Relaxed structures from a DFT study of Sb on O's site at the I2 stacking fault on (0001) in ZnO (P63mc)

They can include metastable forms and reference structures, such as a clean host or a free molecule. Learned potentials proposed many of the starting structures, and made any amorphous part.

A guest at one site (O119SbZn120, charge -1), relaxed in r2SCAN:
240
Lattice="9.7068 -5.6042 0 0 11.2085 0 -1.6178 -0.934 26.0828" pbc="T T T"
Zn 8.087 -2.809 0.014
Zn -0.001 5.595 0.021
Zn 9.704 5.596 0.023
Zn 1.616 8.399 0.014
Zn 4.851 8.4 0.021
O 4.851 -2.81 1.993
O 8.088 -2.81 1.988
O -0.002 -0.008 1.995
O 3.233 -0.004 1.973
O 6.47 -0.004 1.971
O 1.619 2.792 1.973
O 4.851 2.794 1.956
O 8.083 2.792 1.969
O -0.002 5.596 1.993
O 3.237 5.595 1.971
O 6.465 5.594 1.969
O 1.616 8.399 1.988
Zn 6.47 -3.75 2.595
Zn 1.62 -0.94 2.6
Zn 4.852 -0.936 2.592
Zn 8.082 -0.94 2.6
Zn 0.002 1.864 2.6
Zn 3.238 1.863 2.592
Zn 6.465 1.862 2.591
Zn 1.621 4.66 2.592
Zn 4.851 4.658 2.591
Zn 8.081 4.659 2.591
Zn -0.007 7.468 2.595
Zn 3.232 7.459 2.6
O 6.47 -3.746 4.566
O 1.616 -0.942 4.574
O 4.854 -0.94 4.567
O 8.087 -0.942 4.572
O -0.002 1.86 4.574
O 3.236 1.861 4.566
O 6.469 1.86 4.565
O 1.618 4.664 4.567
O 4.851 4.663 4.565
O 8.083 4.66 4.566
O -0.004 7.466 4.566
O 3.233 7.465 4.572
Zn 4.854 -2.81 5.19
Zn 8.083 -2.811 5.194
Zn -0.007 -0.01 5.191
Zn 3.235 -0.008 5.189
Zn 6.471 -0.007 5.194
Zn 1.616 2.796 5.189
Zn 4.854 2.796 5.189
Zn 8.088 2.793 5.193
Zn -0.001 5.599 5.19
Zn 3.235 5.598 5.194
Zn 6.469 5.598 5.193
Zn 1.613 8.396 5.194
O 4.858 -2.814 7.16
O 8.08 -2.813 7.162
O -0.01 -0.012 7.162
O 3.234 -0.013 7.159
O 6.477 -0.011 7.164
O 1.612 2.798 7.159
O 4.857 2.798 7.159
O 8.094 2.791 7.161
O -0.002 5.605 7.16
O 3.234 5.605 7.164
O 6.47 5.604 7.161
O 1.609 8.394 7.162
Zn 6.469 -3.744 7.819
Zn 1.611 -0.947 7.783
Zn 4.856 -0.947 7.784
Zn 8.098 -0.947 7.792
Zn -0.009 1.859 7.783
Zn 3.234 1.861 7.772
Zn 6.476 1.859 7.786
Zn 1.613 4.67 7.784
Zn 4.854 4.669 7.786
Zn 8.076 4.656 7.794
Zn -0.002 7.464 7.819
Zn 3.234 7.477 7.792
O 1.604 -0.945 9.748
O 4.865 -0.945 9.749
O -0.01 1.852 9.748
O 3.235 1.861 9.736
O 6.479 1.852 9.75
O 1.62 4.676 9.749
O 4.849 4.676 9.75
O 6.47 -3.743 9.788
O 8.121 -0.96 9.757
O 8.055 4.644 9.757
O -0.002 7.465 9.788
O 3.235 7.504 9.756
Zn 4.855 -2.799 10.433
Zn 8.096 -2.817 10.432
Zn -0.03 -0.024 10.359
Zn 3.234 -0.016 10.352
Zn 6.499 -0.024 10.36
Zn 1.609 2.799 10.352
Zn 4.859 2.799 10.353
Zn 8.08 2.788 10.433
Zn 0.009 5.594 10.433
Zn 3.234 5.631 10.36
Zn 6.46 5.594 10.433
Zn 1.614 8.41 10.432
O -0.061 -0.041 12.318
O 3.235 -0.013 12.317
O 6.531 -0.042 12.319
O 1.611 2.799 12.317
O 4.858 2.799 12.318
O 3.235 5.667 12.319
O 4.854 -2.787 12.402
O 8.107 -2.822 12.401
O 8.07 2.783 12.402
O 0.019 5.588 12.402
O 6.45 5.588 12.402
O 1.615 8.422 12.401
Zn 1.568 0.899 12.865
Zn 4.902 0.899 12.865
Zn 3.234 3.786 12.866
Zn 8.078 -4.693 13.046
Zn 6.489 -1.876 13.046
Zn 8.098 0.911 13.046
Zn 1.626 6.548 13.046
Zn 4.844 6.548 13.046
Zn -0.019 9.333 13.046
Zn 3.235 -1.849 13.058
Zn 0.021 3.716 13.058
Zn 6.448 3.716 13.059
O 1.534 0.879 14.809
O 4.936 0.88 14.81
O 3.235 3.826 14.81
O 8.081 -4.698 15.013
O 6.493 -1.87 15.013
O 3.235 -1.831 15.032
O 8.096 0.906 15.013
O 0.037 3.708 15.032
O 6.433 3.708 15.032
O 1.632 6.549 15.013
O 4.838 6.549 15.013
O -0.023 9.338 15.013
Zn 3.235 1.862 15.16
Zn 6.471 -3.743 15.636
Zn 0 7.466 15.636
Zn 8.122 -0.96 15.664
Zn 1.596 -0.898 15.667
Zn 4.874 -0.898 15.667
Zn 0.026 1.822 15.667
Zn 6.445 1.822 15.667
Zn 8.055 4.644 15.665
Zn 1.664 4.66 15.667
Zn 4.806 4.661 15.667
Zn 3.235 7.505 15.664
O 6.47 -3.741 17.604
O 1.496 -1.075 17.638
O 4.973 -1.071 17.639
O 8.162 -0.983 17.643
O -0.178 1.823 17.638
O 6.648 1.824 17.638
Sb 3.235 1.861 17.599
O 8.015 4.621 17.644
O 1.564 4.833 17.638
O 4.909 4.836 17.638
O 0 7.465 17.604
O 3.235 7.551 17.643
Zn 7.972 -4.748 18.289
Zn 6.589 -1.937 18.289
Zn 3.234 -1.763 18.252
Zn 8.205 0.856 18.289
Zn 0.096 3.673 18.252
Zn 6.374 3.674 18.252
Zn 1.622 6.666 18.289
Zn 4.849 6.668 18.289
Zn -0.121 9.269 18.289
Zn 1.259 0.721 18.442
Zn 5.213 0.723 18.444
Zn 3.237 4.143 18.444
O 8.062 -4.688 20.274
O 3.234 -1.871 20.256
O 6.493 -1.891 20.274
O 8.114 0.916 20.275
O 0.003 3.727 20.256
O 6.467 3.727 20.256
O 1.614 6.559 20.274
O 4.855 6.559 20.275
O -0.023 9.317 20.274
O 1.517 0.87 20.417
O 4.951 0.871 20.417
O 3.235 3.843 20.417
Zn 3.234 1.861 20.724
Zn 6.47 -3.743 20.917
Zn 1.611 -1.002 20.934
Zn 4.858 -1.002 20.933
Zn 8.097 -0.946 20.891
Zn -0.057 1.887 20.934
Zn 6.526 1.887 20.934
Zn 1.567 4.699 20.933
Zn 4.903 4.699 20.934
Zn 8.08 4.659 20.891
Zn -0.001 7.465 20.917
Zn 3.235 7.476 20.891
O 3.234 1.861 22.785
O 6.47 -3.744 22.893
O 1.615 -0.968 22.911
O 4.853 -0.968 22.911
O 8.087 -0.941 22.875
O -0.025 1.872 22.911
O 6.493 1.873 22.911
O 1.594 4.677 22.911
O 4.874 4.677 22.912
O 8.088 4.663 22.875
O -0.001 7.465 22.893
O 3.234 7.465 22.875
Zn 1.631 0.935 23.429
Zn 4.837 0.935 23.427
Zn 3.234 3.712 23.427
Zn 8.081 -4.687 23.51
Zn 3.234 -1.885 23.519
Zn 6.481 -1.876 23.509
Zn 8.095 0.917 23.509
Zn -0.01 3.734 23.519
Zn 6.479 3.734 23.518
Zn 1.621 6.542 23.509
Zn 4.847 6.542 23.509
Zn -0.013 9.332 23.51
O 1.619 0.928 25.432
O 4.848 0.928 25.43
O 3.233 3.724 25.43
O 8.084 -4.682 25.486
O 3.233 -1.878 25.493
O 6.475 -1.876 25.485
O 8.091 0.922 25.486
O -0.004 3.729 25.493
O 6.472 3.73 25.492
O 1.618 6.536 25.485
O 4.849 6.536 25.486
O -0.007 9.333 25.486
Zn 1.614 -0.928 26.074
Zn 4.854 -0.928 26.073
Zn 0.009 1.852 26.074
Zn 3.234 1.86 26.055
Zn 6.458 1.852 26.071
Zn 1.629 4.658 26.073
Zn 4.839 4.657 26.071

A guest at one site (O119SbZn120, charge -1), relaxed in r2SCAN:
240
Lattice="9.7068 -5.6042 0 0 11.2085 0 -1.6178 -0.934 26.0828" pbc="T T T"
Zn 8.132 -2.808 0.006
Zn 3.208 -0.033 0.007
Zn 1.575 2.796 0.007
Zn 8.073 2.844 0.007
Zn 6.499 5.571 0.007
Zn 1.634 8.448 0.007
Sb 0 0.001 1.902
O 6.472 0 1.943
O 3.235 5.607 1.943
O 4.924 -2.842 1.975
O 8.034 -2.634 1.977
O 3.412 -0.034 1.977
O 7.97 2.668 1.977
O 4.783 2.762 1.976
O 1.676 2.974 1.977
O 6.295 5.569 1.977
O 0 5.686 1.975
O 1.735 8.276 1.977
Zn 6.563 -3.789 2.589
Zn 4.968 -1.005 2.626
Zn 8.095 -0.801 2.625
Zn 3.144 1.816 2.589
Zn 6.353 1.805 2.625
Zn 4.739 4.6 2.625
Zn 1.613 4.806 2.626
Zn 3.353 7.412 2.625
Zn 0 7.58 2.589
Zn 1.969 -1.133 2.775
Zn 0.003 2.273 2.775
Zn 7.739 4.469 2.773
O 6.474 -3.737 4.592
O 4.879 -0.945 4.611
O 8.087 -0.906 4.611
O 3.233 1.867 4.593
O 6.449 1.853 4.611
O 1.62 4.699 4.611
O 4.828 4.66 4.611
O 0 7.477 4.592
O 3.258 7.458 4.611
O 1.714 -0.988 4.747
O 0 1.979 4.747
O 7.993 4.615 4.747
Zn -0.001 0 5.061
Zn 4.862 -2.806 5.228
Zn 4.845 2.798 5.228
Zn 0 5.615 5.228
Zn 8.04 -2.767 5.267
Zn 3.29 0.026 5.268
Zn 6.472 0.001 5.252
Zn 8.083 2.743 5.267
Zn 1.667 2.838 5.268
Zn 3.236 5.605 5.252
Zn 6.417 5.63 5.267
Zn 1.623 8.348 5.267
O 0 0.001 7.12
O 4.854 -2.801 7.212
O 8.068 -2.787 7.245
O 3.259 0.012 7.245
O 6.471 0.001 7.228
O 1.639 2.817 7.245
O 4.854 2.803 7.212
O 8.087 2.778 7.245
O 0 5.605 7.212
O 3.236 5.605 7.228
O 6.448 5.616 7.245
O 1.619 8.382 7.245
Zn 1.603 -0.925 7.764
Zn 4.86 -0.943 7.844
Zn 8.094 -0.923 7.844
Zn 0 1.852 7.764
Zn 6.46 1.868 7.845
Zn 1.613 4.682 7.844
Zn 4.847 4.662 7.845
Zn 8.103 4.679 7.764
Zn 3.247 7.472 7.844
Zn 6.463 -3.731 7.853
Zn 3.244 1.874 7.852
Zn 0 7.464 7.853
O 6.47 -3.735 9.826
O 1.615 -0.931 9.765
O 4.857 -0.938 9.82
O 8.092 -0.929 9.82
O 0.001 1.865 9.765
O 3.238 1.87 9.826
O 6.466 1.868 9.821
O 1.615 4.677 9.82
O 4.85 4.667 9.821
O 8.092 4.673 9.766
O -0.001 7.472 9.826
O 3.241 7.473 9.82
Zn 4.856 -2.803 10.441
Zn 8.102 -2.807 10.409
Zn 0 0.001 10.391
Zn 3.226 -0.008 10.408
Zn 6.472 0.001 10.433
Zn 1.606 2.798 10.408
Zn 4.852 2.802 10.442
Zn 8.087 2.817 10.412
Zn 0 5.608 10.441
Zn 3.236 5.606 10.433
Zn 6.482 5.596 10.412
Zn 1.62 8.421 10.409
O 4.856 -2.804 12.418
O 8.095 -2.804 12.395
O 0 0.001 12.379
O 3.232 -0.002 12.394
O 6.473 0 12.413
O 1.614 2.801 12.394
O 4.852 2.802 12.419
O 8.087 2.809 12.398
O -0.001 5.608 12.418
O 3.236 5.607 12.413
O 6.475 5.6 12.398
O 1.618 8.413 12.395
Zn 8.093 -4.672 13.016
Zn 3.235 -1.866 13.022
Zn 6.479 -1.871 13.022
Zn 1.614 0.933 13.013
Zn 4.848 0.929 13.022
Zn 8.087 0.944 13.027
Zn 0.001 3.736 13.022
Zn 3.228 3.735 13.022
Zn 6.472 3.737 13.03
Zn 1.618 6.548 13.022
Zn 4.86 6.533 13.027
Zn -0.001 9.346 13.016
O 8.091 -4.672 14.997
O 3.235 -1.866 14.999
O 6.474 -1.87 15
O 1.615 0.933 14.994
O 4.853 0.932 15
O 8.088 0.94 15.006
O 0.001 3.736 14.999
O 3.233 3.738 15
O 6.472 3.737 15.009
O 1.617 6.543 15
O 4.858 6.536 15.006
O -0.001 9.344 14.997
Zn 6.476 -3.736 15.627
Zn 1.618 -0.934 15.625
Zn 4.856 -0.936 15.623
Zn 8.091 -0.932 15.618
Zn 0 1.869 15.625
Zn 3.234 1.868 15.616
Zn 6.466 1.868 15.63
Zn 1.617 4.674 15.623
Zn 4.85 4.667 15.63
Zn 8.09 4.671 15.632
Zn 0.002 7.477 15.627
Zn 3.237 7.474 15.618
O 6.474 -3.732 17.598
O 1.62 -0.936 17.596
O 4.854 -0.934 17.59
O 8.09 -0.936 17.585
O -0.001 1.872 17.596
O 3.238 1.87 17.583
O 6.467 1.868 17.6
O 1.617 4.672 17.59
O 4.85 4.667 17.6
O 8.09 4.671 17.605
O 0.004 7.474 17.598
O 3.233 7.475 17.585
Zn 8.09 -4.666 18.23
Zn 3.242 -1.871 18.227
Zn 6.472 -1.86 18.227
Zn 1.623 0.938 18.211
Zn 4.845 0.931 18.227
Zn 8.089 0.929 18.211
Zn 0 3.744 18.227
Zn 3.228 3.732 18.227
Zn 6.468 3.735 18.23
Zn 1.625 6.536 18.227
Zn 4.848 6.542 18.211
Zn 0.004 9.34 18.23
O 8.09 -4.661 20.202
O 3.251 -1.877 20.19
O 6.473 -1.849 20.191
O 1.629 0.941 20.173
O 4.837 0.927 20.191
O 8.089 0.922 20.173
O 3.22 3.727 20.191
O 6.464 3.733 20.202
O -0.001 3.755 20.19
O 1.634 6.531 20.191
O 4.843 6.546 20.173
O 0.008 9.338 20.202
Zn 6.45 -3.72 20.801
Zn 1.642 -0.922 20.801
Zn 6.469 1.843 20.8
Zn 0.022 1.884 20.801
Zn 4.83 4.682 20.8
Zn 8.089 4.671 20.813
Zn 0.003 7.448 20.801
Zn 4.854 -0.933 20.857
Zn 8.089 -0.932 20.857
Zn 3.234 1.868 20.858
Zn 1.618 4.671 20.857
Zn 3.237 7.473 20.857
O 6.427 -3.711 22.759
O 1.661 -0.907 22.759
O 4.854 -0.933 22.819
O 8.089 -0.936 22.82
O 6.472 1.819 22.758
O 0.044 1.893 22.759
O 3.238 1.87 22.82
O 1.618 4.671 22.819
O 4.81 4.697 22.758
O 8.089 4.671 22.793
O -0.001 7.423 22.759
O 3.233 7.475 22.82
Zn 8.089 -4.601 23.295
Zn 6.412 3.703 23.294
Zn 0.06 9.307 23.295
Zn 3.237 -1.867 23.471
Zn 6.47 -1.867 23.471
Zn 1.616 0.934 23.477
Zn 4.854 0.934 23.471
Zn 8.089 0.937 23.476
Zn 0.001 3.738 23.471
Zn 3.235 3.738 23.471
Zn 1.618 6.538 23.471
Zn 4.855 6.538 23.476
O 8.089 -4.562 25.234
O 6.378 3.683 25.233
O 0.093 9.288 25.234
O 3.242 -1.881 25.433
O 6.481 -1.855 25.433
O 1.587 0.917 25.445
O 4.838 0.937 25.432
O 8.089 0.971 25.444
O -0.009 3.749 25.433
O 3.23 3.723 25.432
O 1.633 6.541 25.433
O 4.885 6.521 25.444
Zn 8.089 4.671 25.538
Zn 3.261 -3.75 26.078
Zn 4.854 -0.933 26.059
Zn 3.211 1.854 26.079
Zn -1.618 4.7 26.078
Zn 1.618 4.671 26.059

A guest at one site (O119SbZn120, charge -1), relaxed in r2SCAN:
240
Lattice="9.7068 -5.6042 0 0 11.2085 0 -1.6178 -0.934 26.0828" pbc="T T T"
Zn 7.975 -2.731 0.018
Zn 9.589 0.061 0.018
Zn 8.203 2.873 0.018
Zn 6.59 5.668 0.018
Zn 1.622 8.272 0.018
Zn 4.848 8.274 0.018
Zn 3.233 -0.403 0.167
Zn 1.267 3.001 0.167
Zn 5.203 3.004 0.166
O 4.855 -2.829 2.003
O 8.064 -2.79 2.004
O 0.003 0.002 1.985
O 6.468 0.002 1.985
O 8.114 2.814 2.004
O -0.023 5.62 2.003
O 3.235 5.601 1.985
O 6.494 5.62 2.004
O 1.615 8.379 2.004
O 3.235 -0.111 2.139
O 1.522 2.857 2.139
O 4.949 2.858 2.14
Zn 3.236 1.868 2.453
Zn 6.471 -3.736 2.644
Zn 8.08 -0.929 2.621
Zn 8.097 4.675 2.62
Zn 0 7.472 2.644
Zn 3.235 7.462 2.621
Zn 1.568 -0.969 2.66
Zn 4.902 -0.968 2.66
Zn -0.055 1.843 2.66
Zn 6.526 1.843 2.66
Zn 1.612 4.729 2.66
Zn 4.859 4.73 2.66
O 3.235 1.868 4.513
O 6.471 -3.736 4.62
O 1.596 -0.948 4.637
O 4.874 -0.948 4.637
O 8.089 -0.934 4.605
O -0.023 1.857 4.637
O 6.494 1.857 4.638
O 1.616 4.695 4.637
O 4.855 4.696 4.638
O 8.089 4.67 4.604
O 0 7.472 4.62
O 3.235 7.473 4.605
Zn 4.849 -2.812 5.236
Zn 8.082 -2.793 5.237
Zn -0.008 -0.005 5.246
Zn 3.235 0.017 5.156
Zn 6.479 -0.005 5.245
Zn 1.632 2.793 5.157
Zn 4.838 2.793 5.156
Zn 8.096 2.811 5.236
Zn -0.011 5.605 5.236
Zn 3.235 5.613 5.245
Zn 6.482 5.606 5.236
Zn 1.622 8.396 5.237
O 4.851 -2.807 7.213
O 8.086 -2.798 7.213
O -0.002 -0.001 7.219
O 3.235 0.004 7.158
O 6.472 -0.001 7.219
O 1.621 2.8 7.158
O 4.849 2.8 7.158
O 8.092 2.807 7.213
O -0.005 5.605 7.213
O 3.235 5.606 7.219
O 6.477 5.605 7.213
O 1.619 8.402 7.213
Zn 6.471 -3.736 7.824
Zn 1.63 -0.928 7.802
Zn 4.84 -0.929 7.801
Zn 8.087 -0.933 7.83
Zn 0.011 1.876 7.802
Zn 3.235 1.868 7.784
Zn 6.46 1.877 7.799
Zn 1.616 4.656 7.801
Zn 4.855 4.657 7.799
Zn 8.091 4.671 7.832
Zn 0 7.472 7.824
Zn 3.235 7.471 7.83
O 6.47 -3.735 9.799
O 1.621 -0.931 9.783
O 4.848 -0.931 9.781
O 8.088 -0.934 9.802
O 0.004 1.87 9.783
O 3.234 1.867 9.766
O 6.468 1.871 9.779
O 1.618 4.664 9.781
O 4.854 4.666 9.779
O 8.09 4.671 9.804
O 0 7.471 9.798
O 3.235 7.472 9.802
Zn 4.853 -2.796 10.409
Zn 8.094 -2.806 10.409
Zn 0.005 0.003 10.408
Zn 3.235 0.006 10.407
Zn 6.466 0.004 10.401
Zn 1.622 2.799 10.407
Zn 4.848 2.799 10.4
Zn 8.085 2.799 10.409
Zn 0.005 5.601 10.409
Zn 3.236 5.598 10.401
Zn 6.466 5.603 10.409
Zn 1.617 8.413 10.409
O 4.852 -2.798 12.387
O 8.093 -2.805 12.387
O 0.001 0.001 12.389
O 3.234 0.003 12.387
O 6.469 0.002 12.38
O 1.62 2.8 12.387
O 4.849 2.8 12.377
O 8.088 2.8 12.387
O 0.002 5.601 12.387
O 3.236 5.602 12.38
O 6.469 5.605 12.387
O 1.617 8.411 12.387
Zn 8.087 -4.672 13.015
Zn 3.234 -1.866 13.015
Zn 6.475 -1.867 13.003
Zn 1.617 0.934 13.02
Zn 4.854 0.935 13.013
Zn 8.089 0.931 13.008
Zn 0.001 3.734 13.015
Zn 3.237 3.737 13.013
Zn 6.467 3.734 13.003
Zn 1.62 6.541 13.003
Zn 4.851 6.541 13.008
Zn -0.002 9.34 13.015
O 8.086 -4.668 14.99
O 3.234 -1.87 14.99
O 6.475 -1.869 14.975
O 1.618 0.934 14.998
O 4.856 0.938 14.988
O 8.089 0.933 14.981
O -0.003 3.736 14.99
O 3.24 3.737 14.988
O 6.467 3.734 14.975
O 1.618 6.542 14.975
O 4.852 6.539 14.981
O 0 9.337 14.99
Zn 6.464 -3.731 15.619
Zn 1.617 -0.938 15.623
Zn 4.86 -0.937 15.603
Zn 8.083 -0.931 15.62
Zn -0.004 1.869 15.623
Zn 3.239 1.87 15.622
Zn 6.478 1.872 15.619
Zn 1.618 4.677 15.603
Zn 4.86 4.675 15.619
Zn 8.082 4.666 15.604
Zn 0 7.464 15.619
Zn 3.235 7.466 15.62
O 6.456 -3.726 17.583
O 1.617 -0.942 17.594
O 4.864 -0.94 17.565
O 8.073 -0.926 17.583
O -0.008 1.872 17.594
O 3.243 1.872 17.593
O 6.486 1.878 17.583
O 1.618 4.683 17.565
O 4.869 4.678 17.583
O 8.077 4.664 17.566
O 0.001 7.454 17.583
O 3.234 7.455 17.583
Zn 8.065 -4.681 18.193
Zn 3.257 -1.882 18.193
Zn 6.47 -1.867 18.25
Zn 1.618 0.934 18.205
Zn 4.877 0.923 18.193
Zn 8.089 0.934 18.249
Zn 6.472 3.737 18.25
Zn -0.002 3.762 18.193
Zn 3.238 3.762 18.193
Zn 1.617 6.537 18.25
Zn 4.853 6.539 18.249
Zn -0.022 9.325 18.193
O 8.045 -4.696 20.151
O 3.279 -1.892 20.151
O 6.474 -1.869 20.213
O 1.618 0.934 20.185
O 4.896 0.908 20.151
O 8.089 0.934 20.211
O 6.468 3.735 20.213
O 0.001 3.787 20.151
O 3.234 3.787 20.151
O 1.618 6.541 20.213
O 4.853 6.538 20.211
O -0.045 9.316 20.151
Zn 1.617 -1.003 20.687
Zn -0.06 1.902 20.687
Zn 3.295 1.903 20.687
Zn 6.47 -3.737 20.864
Zn 4.851 -0.933 20.869
Zn 8.089 -0.933 20.864
Zn 6.472 1.867 20.864
Zn 1.618 4.668 20.869
Zn 4.853 4.671 20.864
Zn 8.09 4.671 20.869
Zn -0.001 7.472 20.864
Zn 3.236 7.472 20.864
O 1.617 -1.042 22.626
O -0.094 1.922 22.626
O 3.329 1.922 22.626
O 6.465 -3.722 22.825
O 4.822 -0.916 22.837
O 8.074 -0.936 22.825
O 6.477 1.882 22.825
O 1.618 4.634 22.837
O 4.868 4.668 22.825
O 8.12 4.688 22.837
O 0.009 7.46 22.825
O 3.226 7.46 22.825
Zn 1.618 0.934 22.929
Zn 8.116 -4.636 23.482
Zn 3.192 -1.861 23.482
Zn 6.445 -1.853 23.471
Zn 8.089 0.934 23.452
Zn 4.825 0.968 23.483
Zn -0.016 3.695 23.482
Zn 3.251 3.695 23.483
Zn 6.496 3.751 23.471
Zn 1.617 6.509 23.471
Zn 4.853 6.538 23.452
Zn 0.043 9.347 23.482
Sb 1.618 0.934 25.376
O 8.089 0.933 25.419
O 4.852 6.539 25.419
O 7.912 -4.635 25.452
O 3.291 -2.036 25.453
O 6.4 -1.827 25.451
O 5.03 0.97 25.453
O 6.541 3.777 25.451
O -0.118 3.868 25.453
O 3.355 3.871 25.452
O 1.618 6.457 25.451
O -0.058 9.17 25.452
Zn -1.526 -0.881 26.064
Zn 4.761 -0.88 26.065
Zn 1.618 4.563 26.065
